Relaxed structures from a DFT study of these cases:
- an O vacancy with added F near the interface of amorphous HfO2 on amorphous InGaZnO4
- an O vacancy near the interface of amorphous HfO2 on amorphous InGaZnO4

They can include metastable forms and reference structures, such as a clean host or a free molecule. Learned potentials proposed many of the starting structures, and made any amorphous part.

A periodic cell (Ga20Hf40In20O159Zn20), relaxed in r2SCAN:
259
Lattice="11 0 0 0 11 0 0 0 26.3517" pbc="T T T"
O 7.854 1.055 0.05
O 6.036 8.394 0.111
In 1.709 9.31 0.243
O 4.356 5.694 0.436
O 5.168 0.082 0.458
Ga 0.843 4.334 0.725
O 3.425 8.261 0.671
In 9.524 2.149 0.897
O 10.354 5.59 0.879
Zn 5.237 2.018 1
O 0.196 7.957 1.138
O 7.609 9.784 1.532
Zn 6.96 7.491 1.6
O 7.161 5.421 1.692
In 4.85 9.565 1.824
In 1.884 1.044 1.915
In 9.686 9.567 1.874
O 0.753 10.286 1.867
O 0.735 2.835 1.983
O 1.817 5.359 2.009
Zn 7.271 0.603 2.083
O 3.657 2.165 2.204
Ga 8.979 5.509 2.229
In 3.624 6.592 2.199
O 8.765 7.453 2.309
O 6.62 2.425 2.358
Ga 0.647 6.783 2.502
O 9.272 0.832 2.625
O 9.215 3.662 2.637
O 5.335 7.741 2.792
O 3.223 10.454 2.833
Zn 2.977 3.782 2.937
Zn 6.179 4.204 2.929
O 1.996 7.825 3.156
O 5.848 10.863 3.402
O 4.508 4.917 3.5
O 10.441 5.933 3.645
Ga 1.659 9.624 3.593
Zn 4.245 0.956 3.725
In 0.105 3.859 3.784
Zn 8.165 2.45 3.869
O 10.31 9.285 3.938
O 1.255 0.609 4.095
O 7.618 5.983 4.53
In 9.093 7.603 4.531
In 10.213 0.375 4.586
O 1.995 3.983 4.607
In 5.752 7.145 4.754
Ga 6.832 10.37 4.85
O 6.77 3.253 5.035
O 3.657 6.806 5.044
O 7.252 8.631 4.992
O 10.177 2.618 5.146
O 8.178 0.67 5.196
O 3.76 1.77 5.407
O 2.117 9.449 5.465
In 3.593 4.797 5.648
Ga 7.248 4.797 5.891
In 2.058 0.621 6.105
Zn 5.468 2.132 6.096
Ga 3.024 8.029 6.212
O 5.991 0.097 6.333
O 5.606 5.542 6.373
O 9.94 7.522 6.464
O 0.004 10.778 6.481
Zn 0.395 8.831 6.74
O 4.773 8.497 6.775
Ga 10.637 3.048 6.89
Ga 7.814 0.967 7.071
O 0.147 4.762 7.258
O 8.383 4.868 7.33
O 1.817 7.45 7.445
Ga 9.819 6.056 7.532
Ga 4.928 10.172 7.533
O 1.045 1.96 7.568
O 6.53 2.216 7.733
O 9.241 2.15 7.744
O 3.181 4.45 7.714
Zn 5.655 6.993 7.715
O 3.226 10.854 7.784
O 8.568 10.568 7.979
Zn 1.673 5.684 8.232
In 10.474 0.408 8.461
O 7.33 7.248 8.614
Zn 2.287 2.773 8.744
O 0.74 9.597 8.761
In 7.805 3.484 8.915
O 5.894 10.431 9.049
O 10.604 6.521 9.23
In 7.679 9.19 9.203
O 4.635 6.487 9.271
Ga 2.457 10.119 9.327
Ga 4.307 4.59 9.374
Zn 5.671 1.437 9.494
O 4.068 2.698 9.509
Ga 0.165 8.23 9.869
O 6.183 4.501 10.03
O 3.757 8.969 9.958
O 9.357 4.073 10.129
O 2.561 5.503 10.178
O 9.472 8.759 10.253
O 10.113 0.96 10.429
O 7.366 2.036 10.423
In 6.495 6.59 10.508
O 2.017 0.346 10.556
O 1.532 3.003 10.639
Ga 3.326 7.226 10.57
Ga 9.798 5.73 10.756
O 6.572 8.71 11.033
Ga 5.059 9.869 11.047
O 1.548 7.928 11.06
O 5.031 0.7 11.212
In 10.535 2.865 11.325
In 3.291 1.783 11.463
In 8.218 0.405 11.564
O 8.33 6.421 11.607
Zn 0.486 0.161 11.74
Ga 1.933 4.525 11.709
Zn 6.73 3.148 11.882
O 0.104 5.072 11.862
O 4.732 6.764 11.946
O 3.716 3.888 12.022
In 8.995 8.614 12.287
O 10.925 9.599 12.559
O 4.429 9.47 12.764
O 10.847 1.645 12.946
Ga 4.62 5.183 12.869
Ga 1.036 8.187 12.963
O 7.347 1.658 13.06
O 6.344 4.519 13.201
O 2.687 1.005 13.338
O 10.429 7.228 13.326
O 2.078 6.575 13.373
Zn 5.659 8.196 13.393
O 1.44 3.87 13.541
Zn 8 5.828 13.616
O 7.562 7.88 13.754
O 9.422 4.536 14.033
Hf 0.229 5.508 14.084
Zn 3.337 10.292 14.075
Hf 1.29 2.023 14.352
O 1.881 8.792 14.639
O 4.279 5.453 14.688
Hf 7.135 1.147 14.906
Zn 8.322 8.993 15.088
Hf 2.984 7.066 15.198
O 4.784 8.084 15.222
O 5.456 2.338 15.259
O 8.698 10.838 15.314
O 0.61 0.314 15.548
Hf 5.72 4.318 15.457
O 7.362 5.353 15.667
O 8.315 2.418 15.813
O 1.674 5.603 15.829
O 5.87 10.795 15.751
O 2.707 2.46 15.894
O 10.97 2.788 15.85
O 10.237 6.046 15.901
O 3.282 10.583 16.033
Hf 9.203 4.299 16.142
Hf 9.917 1.083 16.448
Hf 4.297 1.229 16.591
Hf 1.314 9.746 16.63
O 7.561 8.401 16.739
Hf 5.661 9.025 16.779
O 2.413 7.848 17.093
O 10.762 8.287 17.104
O 5.39 4.33 17.395
Hf 0.594 6.424 17.409
Hf 1.671 3.329 17.453
O 10.852 4.349 17.609
O 10.359 10.614 17.807
O 8.272 4.606 17.942
O 5.143 7.368 17.908
O 5.742 1.449 18.035
O 9.333 2.008 18.225
Hf 6.675 5.986 18.244
Hf 9.052 8.806 18.201
O 3.384 2.281 18.29
O 2.166 10.304 18.327
O 4.992 9.91 18.534
O 2.072 5.131 18.551
O 7.918 10.439 18.638
O 0.952 2.015 18.716
Hf 3.454 8.5 19.041
O 8.058 7.216 19.093
Hf 5.131 3.172 19.174
Hf 9.774 3.824 19.259
O 10.547 6.114 19.288
Hf 9.589 0.525 19.604
Hf 2.451 0.845 19.705
O 1.592 7.779 19.673
Hf 6.255 0.251 19.775
O 5.795 5.23 19.784
O 9.934 8.834 20.018
O 6.775 2.467 20.154
O 4.478 1.264 20.382
Hf 1.345 5.757 20.36
O 8.552 4.818 20.5
O 0.413 0.168 20.599
O 4.204 7.574 20.647
O 2.91 9.911 20.613
O 9.588 2.28 20.742
O 0.361 4.056 20.737
O 4.083 3.808 20.806
Hf 9.23 6.716 20.878
O 8.073 0.204 20.964
Hf 0.732 9.124 21.07
O 2.188 1.984 21.421
O 5.937 9.915 21.433
Hf 4.627 5.692 21.632
Hf 7.519 3.521 21.713
O 0.123 7.013 21.749
O 7.854 7.822 21.829
Hf 0.295 2.272 21.878
O 2.505 5.917 21.986
Hf 4.072 2.317 22.327
O 6.483 5.173 22.309
Hf 4.136 9.21 22.259
Hf 7.871 9.775 22.39
O 2.041 8.675 22.61
O 10.044 9.529 22.577
O 3.981 0.206 22.838
O 8.94 5.643 22.842
O 6.125 2.414 22.858
O 5.049 7.373 23.08
O 8.691 2.888 23.245
O 4.113 4.279 23.224
O 0.543 0.823 23.447
O 0.377 3.409 23.524
Hf 7.231 6.71 23.548
Hf 1.496 6.941 23.453
O 8.486 0.103 24.015
O 7.226 8.752 24.109
O 3.225 2.105 24.3
Hf 9.65 4.432 24.347
Hf 10.366 10.408 24.383
O 3.941 9.255 24.503
O 6.091 0.301 24.555
Hf 7.278 1.992 24.566
O 0.069 6.015 24.61
O 2.927 6.333 24.703
Hf 4.096 0.232 24.872
O 5.873 5.845 24.888
O 0.585 8.621 24.897
Hf 1.163 2.054 24.998
Hf 3.966 4.338 25.192
O 8.471 6.341 25.247
Hf 4.559 7.411 25.316
O 8.191 3.612 25.588
O 5.535 3.055 25.724
Hf 7.245 10.022 25.788
O 10.775 0.787 25.927
O 10.706 3.332 25.923
Hf 10.131 7.269 25.881
O 9.273 9.243 25.913
O 2.222 3.684 26.008
O 2.359 0.377 26.116
Zn 6.815 4.823 26.249

A periodic cell (Ga20Hf40In20O159Zn20, charge +2), relaxed in HSE06:
259
Lattice="11 0 0 0 11 0 0 0 26.3517" pbc="T T T"
O 7.93 1.08 0.05
O 6.099 8.408 0.065
In 1.753 9.339 0.241
O 4.391 5.722 0.435
O 5.231 0.086 0.466
Ga 0.86 4.35 0.714
O 3.475 8.306 0.665
O 10.356 5.573 0.805
In 9.591 2.128 0.942
Zn 5.289 2.021 1.034
O 0.253 7.96 1.127
Zn 7.029 7.506 1.55
O 7.658 9.797 1.508
O 7.21 5.424 1.706
In 4.917 9.593 1.838
In 1.923 1.061 1.939
O 1.869 5.412 1.936
In 9.735 9.584 1.867
O 0.815 10.291 1.865
O 0.781 2.858 1.984
Zn 7.33 0.593 2.136
O 3.688 2.183 2.201
Ga 9.035 5.499 2.205
In 3.674 6.648 2.177
O 8.833 7.46 2.254
O 6.641 2.402 2.447
Ga 0.712 6.803 2.494
O 9.337 0.785 2.615
O 9.254 3.644 2.651
O 5.415 7.76 2.729
Zn 2.992 3.826 2.847
O 3.28 10.49 2.799
Zn 6.253 4.221 2.969
O 2.05 7.842 3.156
O 4.547 4.957 3.469
O 5.9 10.843 3.458
O 10.496 5.924 3.585
Ga 1.748 9.652 3.57
Zn 4.31 0.979 3.716
In 0.136 3.852 3.802
Zn 8.185 2.489 3.948
O 10.345 9.282 3.915
O 1.275 0.625 4.093
O 2.039 4.081 4.519
O 7.737 5.974 4.497
In 9.153 7.611 4.476
In 10.238 0.349 4.572
In 5.907 7.183 4.672
Ga 6.862 10.396 4.936
O 3.837 6.991 4.976
O 7.334 8.665 4.991
O 10.192 2.591 5.146
O 6.785 3.353 5.103
O 8.2 0.724 5.216
O 3.814 1.73 5.413
O 2.269 9.538 5.416
In 3.65 4.982 5.463
Ga 7.318 4.893 5.945
In 2.133 0.615 6.083
Zn 5.479 2.214 6.131
Ga 3.191 8.157 6.194
O 6.044 0.148 6.435
O 5.782 5.812 6.379
O 9.993 7.472 6.389
O 0.067 10.667 6.428
Zn 0.477 8.747 6.626
Ga 10.632 2.978 6.893
O 4.832 8.664 6.92
Ga 7.781 0.986 7.109
O 0.209 4.683 7.113
O 1.885 7.476 7.258
O 3.328 4.617 7.437
O 8.435 4.923 7.409
Ga 9.953 6.005 7.439
O 0.988 1.847 7.557
Ga 5 10.296 7.714
O 9.259 2.114 7.846
O 6.554 2.28 7.791
Zn 5.824 7.207 7.753
O 8.511 10.447 7.79
O 3.263 10.932 7.866
Zn 1.733 5.686 7.97
In 10.443 0.26 8.318
O 0.812 9.514 8.834
Zn 2.024 2.428 9.01
In 7.867 3.521 9.017
O 7.243 7.596 9.008
Ga 4.248 4.707 9.057
O 10.75 6.453 9.094
O 4.643 6.67 9.217
O 5.886 10.664 9.293
Ga 2.489 10.191 9.387
Zn 5.495 1.738 9.473
O 3.821 2.876 9.508
In 7.973 9.443 9.482
O 6.066 4.536 9.632
O 2.572 5.639 9.888
Ga 0.305 8.097 9.867
O 3.833 9.226 10.223
O 9.681 10.913 10.213
O 1.833 0.605 10.343
O 9.255 4.263 10.37
O 7.274 2.142 10.529
In 6.388 6.407 10.504
Ga 3.446 7.361 10.534
O 9.603 8.045 10.6
O 1.168 3.116 10.727
Ga 9.653 6.049 10.707
O 1.676 7.941 11.108
Ga 5.259 10.298 11.17
Ga 1.782 4.784 11.279
O 4.807 1.15 11.368
O 7.275 9.849 11.437
Zn 0.318 0.173 11.534
In 8.367 0.745 11.62
In 2.925 2.011 11.602
O 0.138 5.468 11.827
O 8.042 6.346 11.76
O 4.722 6.722 11.883
In 10.33 3.404 12.001
Zn 6.09 2.565 12.066
O 3.271 4.054 12.139
O 10.148 1.456 12.528
In 9.079 8.576 12.568
O 10.928 9.629 12.552
Ga 4.389 5.223 12.93
O 4.711 9.756 12.863
Ga 1.077 8.2 12.959
O 7.044 1.213 13.146
O 5.983 4.174 13.119
O 2.177 0.935 13.237
Zn 7.716 5.192 13.269
O 2.139 6.514 13.397
O 0.91 3.608 13.602
O 10.499 7.32 13.56
O 9.442 4.463 13.776
Zn 5.862 8.636 13.829
Zn 3.247 10.383 13.941
O 7.69 8.259 13.991
Hf 0.325 5.554 14.087
O 2 8.781 14.533
Hf 0.99 1.87 14.595
O 4.31 5.431 14.771
Hf 6.753 1.103 15.038
Hf 3.088 7.092 15.22
O 7.357 5.406 15.276
Zn 8.478 7.147 15.338
O 4.959 2.22 15.428
O 4.857 8.107 15.411
O 10.215 2.496 15.527
Hf 5.749 4.131 15.505
O 0.268 0.136 15.644
O 7.476 2.868 15.644
O 8.242 10.994 15.65
O 1.587 5.73 15.765
O 10.057 6.002 15.82
O 2.946 10.754 15.838
O 5.564 10.711 15.871
Hf 9.06 4.163 15.981
O 2.156 2.459 16.062
Hf 9.643 0.875 16.582
Hf 1.359 9.677 16.581
Hf 4.171 0.964 16.856
O 7.594 7.804 16.933
Hf 5.919 9.052 17.037
O 2.39 7.856 17.075
O 10.696 8.255 17.131
O 10.874 4.204 17.406
O 5.483 4.404 17.422
Hf 0.53 6.408 17.376
Hf 1.695 3.319 17.787
O 8.289 4.726 17.784
O 5.813 1.476 18.07
O 5.129 7.513 18.098
O 9.981 10.546 18.073
O 9.22 2.062 18.226
Hf 6.694 6.071 18.302
Hf 8.96 8.707 18.316
O 4.647 10.129 18.34
O 2.023 10.414 18.273
O 3.375 2.242 18.396
O 7.276 9.927 18.406
O 2.059 5.215 18.526
O 0.811 1.974 18.931
Hf 3.441 8.512 19.056
Hf 5.218 3.2 19.224
Hf 9.755 3.902 19.179
O 10.524 6.035 19.203
O 7.995 7.182 19.335
Hf 9.84 0.725 19.715
O 1.582 7.796 19.654
Hf 6.279 0.275 19.751
O 5.752 5.265 19.805
Hf 2.478 0.781 19.852
O 9.948 8.641 20.074
O 6.816 2.49 20.23
O 4.522 1.246 20.419
O 8.501 4.819 20.39
Hf 1.365 5.832 20.376
O 0.398 4.111 20.647
O 2.945 9.907 20.599
O 0.508 0.122 20.696
O 8.208 0.05 20.654
O 4.195 7.613 20.683
O 9.611 2.419 20.822
O 4.12 3.792 20.818
Hf 9.24 6.67 20.926
Hf 0.694 9.077 21.126
O 6.011 9.953 21.428
O 2.229 2.025 21.473
Hf 4.655 5.695 21.644
Hf 7.63 3.586 21.792
O 0.165 6.967 21.757
O 7.949 7.816 21.915
Hf 0.363 2.447 21.957
O 2.531 5.897 21.98
O 6.509 5.21 22.309
Hf 4.18 9.204 22.28
Hf 4.154 2.33 22.356
Hf 7.92 9.775 22.367
O 2.081 8.652 22.595
O 10.105 9.545 22.566
O 4.026 0.209 22.846
O 8.926 5.504 22.787
O 6.211 2.466 22.885
O 5.096 7.393 23.084
O 4.161 4.285 23.228
O 8.781 2.886 23.321
O 0.531 0.925 23.455
Hf 1.551 6.929 23.474
O 0.477 3.536 23.563
Hf 7.243 6.723 23.568
O 8.522 0.12 23.956
O 7.256 8.805 24.073
O 3.288 2.116 24.313
Hf 9.671 4.477 24.43
Hf 10.395 10.453 24.39
O 3.978 9.264 24.491
O 6.132 0.354 24.576
Hf 7.332 2.033 24.608
O 0.093 6.065 24.599
O 2.976 6.33 24.701
Hf 4.145 0.24 24.882
O 5.901 5.864 24.9
O 0.631 8.662 24.899
Hf 1.224 2.051 25.032
Hf 3.99 4.356 25.196
O 8.54 6.376 25.174
Hf 4.597 7.433 25.336
O 8.195 3.669 25.615
O 5.558 3.091 25.772
Hf 7.279 10.052 25.78
O 10.842 0.762 25.943
O 10.727 3.29 25.928
Hf 10.174 7.32 25.878
O 9.31 9.274 25.885
O 2.244 3.704 26.005
O 2.408 0.404 26.113
Zn 6.774 4.81 26.293

A periodic cell (Ga20Hf40In20O159Zn20, charge +1, net moment 1 μB), relaxed in HSE06:
259
Lattice="11 0 0 0 11 0 0 0 26.3517" pbc="T T T"
O 7.879 1.07 0.05
O 6.059 8.429 0.072
In 1.709 9.357 0.229
O 4.351 5.754 0.432
O 5.18 0.113 0.479
Ga 0.859 4.368 0.719
O 3.427 8.322 0.67
In 9.527 2.163 0.903
O 10.378 5.631 0.865
Zn 5.248 2.045 1.021
O 0.195 8.009 1.119
O 7.652 9.797 1.507
Zn 7 7.533 1.558
O 7.193 5.448 1.687
In 4.846 9.602 1.822
In 1.897 1.074 1.932
In 9.707 9.597 1.865
O 0.762 10.328 1.857
O 0.8 2.889 2.001
O 1.848 5.424 1.955
Zn 7.282 0.604 2.087
O 3.667 2.183 2.213
Ga 9.007 5.531 2.224
In 3.634 6.659 2.187
O 8.794 7.476 2.303
O 6.629 2.433 2.405
Ga 0.655 6.81 2.459
O 9.276 0.862 2.633
O 9.243 3.681 2.632
O 5.376 7.779 2.738
O 3.22 10.484 2.826
Zn 2.95 3.824 2.856
Zn 6.213 4.239 2.912
O 1.987 7.858 3.133
O 4.521 4.947 3.448
O 5.867 10.861 3.419
O 10.475 5.952 3.616
Ga 1.651 9.655 3.567
Zn 4.258 0.966 3.721
In 0.119 3.88 3.79
Zn 8.164 2.494 3.881
O 10.325 9.322 3.921
O 1.232 0.652 4.1
O 2.016 4.075 4.549
O 7.711 5.993 4.526
In 9.139 7.629 4.499
In 10.208 0.393 4.59
In 5.861 7.19 4.676
O 3.763 6.953 4.943
Ga 6.846 10.4 4.875
O 7.305 8.67 4.988
O 6.79 3.322 5.084
O 8.188 0.701 5.224
O 10.197 2.654 5.163
O 3.78 1.712 5.421
O 2.123 9.514 5.423
In 3.66 4.937 5.466
Ga 7.293 4.865 5.934
In 2.049 0.647 6.089
Zn 5.457 2.204 6.102
Ga 3.078 8.124 6.133
O 5.697 5.726 6.311
O 6.028 0.126 6.376
O 9.947 7.535 6.436
O 10.983 10.757 6.492
Zn 0.423 8.829 6.716
O 4.763 8.61 6.81
Ga 10.632 3.053 6.909
Ga 7.764 1.002 7.085
O 0.134 4.769 7.282
O 1.846 7.496 7.323
O 8.37 4.939 7.432
O 3.315 4.578 7.45
Ga 9.841 6.084 7.504
O 0.988 1.933 7.586
Ga 4.91 10.268 7.566
Zn 5.63 7.102 7.697
O 9.217 2.171 7.763
O 6.51 2.262 7.757
O 3.172 10.847 7.774
Zn 1.759 5.679 7.973
O 8.496 10.6 8.029
In 10.425 0.39 8.436
O 7.146 7.436 8.843
O 0.723 9.595 8.856
In 7.869 3.433 9.007
Zn 1.995 2.343 9.121
Ga 4.233 4.612 9.081
O 4.568 6.552 9.207
O 10.437 6.63 9.227
O 5.749 10.583 9.155
In 7.64 9.313 9.329
Ga 2.467 10.12 9.335
Zn 5.513 1.616 9.463
O 3.842 2.803 9.528
O 6.077 4.463 9.678
O 2.482 5.548 9.931
Ga 0.067 8.277 9.972
O 3.77 9.12 10.182
O 2.072 0.584 10.342
O 10.049 0.831 10.426
O 7.27 1.998 10.44
O 9.342 3.95 10.399
In 6.394 6.353 10.471
Ga 3.329 7.277 10.486
O 9.422 8.852 10.525
Ga 9.745 5.699 10.672
O 1.235 2.975 10.887
O 1.541 7.922 11.05
Ga 5.101 10.197 11.202
O 6.969 9.728 11.309
In 8.293 0.449 11.45
O 4.969 1.075 11.401
Ga 1.8 4.666 11.394
O 8.237 6.346 11.486
Zn 0.56 0.365 11.575
In 3.156 1.997 11.612
O 0.143 5.344 11.844
O 4.715 6.757 11.813
Zn 6.336 2.66 12.037
In 10.332 3.219 12.136
O 3.394 4.056 12.128
In 8.787 8.336 12.491
O 0.247 9.803 12.618
Ga 4.507 5.255 12.861
O 4.563 9.638 12.89
Ga 1.112 8.205 12.95
O 7.352 1.331 13.087
O 10.631 1.446 13.125
O 6.108 4.289 13.072
O 2.515 0.992 13.313
O 2.103 6.598 13.421
O 10.471 7.366 13.376
Zn 7.815 5.603 13.528
O 1.065 3.736 13.614
O 7.3 7.509 13.624
Zn 5.654 8.335 13.696
O 9.457 4.448 13.798
Zn 10.139 10.614 13.945
Hf 0.282 5.599 14.101
Zn 3.28 10.323 14.131
Hf 1.26 1.977 14.524
O 4.318 5.541 14.686
O 1.917 8.797 14.668
Hf 7.062 1.007 14.973
O 5.364 2.26 15.272
Hf 3.027 7.134 15.283
O 8.692 10.834 15.266
O 4.77 8.178 15.441
O 0.41 0.186 15.486
Hf 5.629 4.239 15.454
O 7.374 5.057 15.451
O 1.663 5.651 15.811
O 10.204 5.917 15.834
O 8.213 2.349 15.862
O 2.647 2.498 15.943
O 10.872 2.681 15.948
O 5.763 10.762 15.857
O 3.048 10.738 16.037
Hf 9.151 4.223 16.123
Hf 9.768 1.069 16.539
Hf 4.284 1.165 16.686
Hf 1.268 9.684 16.692
O 7.486 7.755 16.951
Hf 5.92 9.028 17.025
O 2.36 7.851 17.137
O 10.732 8.202 17.097
O 5.417 4.414 17.385
Hf 0.543 6.364 17.399
Hf 1.649 3.284 17.565
O 10.826 4.301 17.653
O 10.195 10.541 17.789
O 8.277 4.634 17.894
O 5.795 1.527 18.048
O 5.091 7.495 18.094
Hf 8.963 8.666 18.14
Hf 6.74 6.099 18.233
O 9.24 1.903 18.319
O 3.384 2.276 18.336
O 7.433 10.034 18.267
O 2.032 10.272 18.39
O 2.044 5.116 18.549
O 4.791 10.084 18.488
O 0.906 1.927 18.756
Hf 3.455 8.52 19.064
Hf 5.185 3.247 19.198
Hf 9.744 3.705 19.282
O 10.547 6.169 19.299
O 8.095 7.179 19.305
Hf 6.23 0.257 19.694
Hf 9.815 0.394 19.673
O 1.622 7.768 19.718
Hf 2.512 0.809 19.771
O 5.787 5.298 19.778
O 9.964 9.096 19.914
O 6.788 2.531 20.209
O 4.521 1.278 20.401
Hf 1.326 5.768 20.356
O 8.569 4.734 20.493
O 2.947 9.925 20.637
O 8.099 0.047 20.665
O 0.56 0.179 20.707
O 0.324 4.059 20.71
O 4.204 7.626 20.712
O 9.689 2.159 20.78
O 4.122 3.835 20.816
Hf 9.23 6.602 20.952
Hf 0.752 9.106 21.075
O 2.241 2.042 21.407
O 5.967 9.948 21.434
Hf 4.623 5.734 21.619
O 0.115 7.042 21.749
Hf 7.478 3.592 21.787
Hf 0.354 2.288 21.907
O 7.945 7.828 21.882
O 2.488 5.912 21.976
Hf 4.1 2.347 22.344
O 6.47 5.25 22.313
Hf 4.164 9.231 22.282
Hf 7.889 9.787 22.332
O 10.069 9.591 22.539
O 2.062 8.675 22.613
O 8.901 5.585 22.84
O 4.004 0.238 22.853
O 6.132 2.452 22.907
O 5.074 7.416 23.114
O 4.124 4.307 23.226
O 8.686 2.914 23.266
O 0.581 0.856 23.467
O 0.381 3.433 23.548
Hf 1.515 6.951 23.452
Hf 7.22 6.76 23.577
O 8.488 0.146 23.951
O 7.245 8.812 24.068
O 3.244 2.133 24.311
Hf 9.665 4.436 24.373
Hf 10.366 10.447 24.363
O 3.94 9.289 24.513
O 6.099 0.339 24.583
Hf 7.297 2.01 24.588
O 0.062 6.046 24.586
O 2.937 6.355 24.696
Hf 4.107 0.261 24.881
O 5.876 5.87 24.902
O 0.594 8.659 24.89
Hf 1.184 2.074 25.024
Hf 3.978 4.377 25.189
O 8.487 6.384 25.231
Hf 4.557 7.444 25.331
O 8.214 3.626 25.614
O 5.544 3.105 25.762
Hf 7.26 10.044 25.77
O 10.772 0.808 25.919
Hf 10.146 7.311 25.861
O 9.281 9.274 25.867
O 10.718 3.342 25.951
O 2.232 3.719 26.002
O 2.364 0.416 26.125
Zn 6.819 4.832 26.252
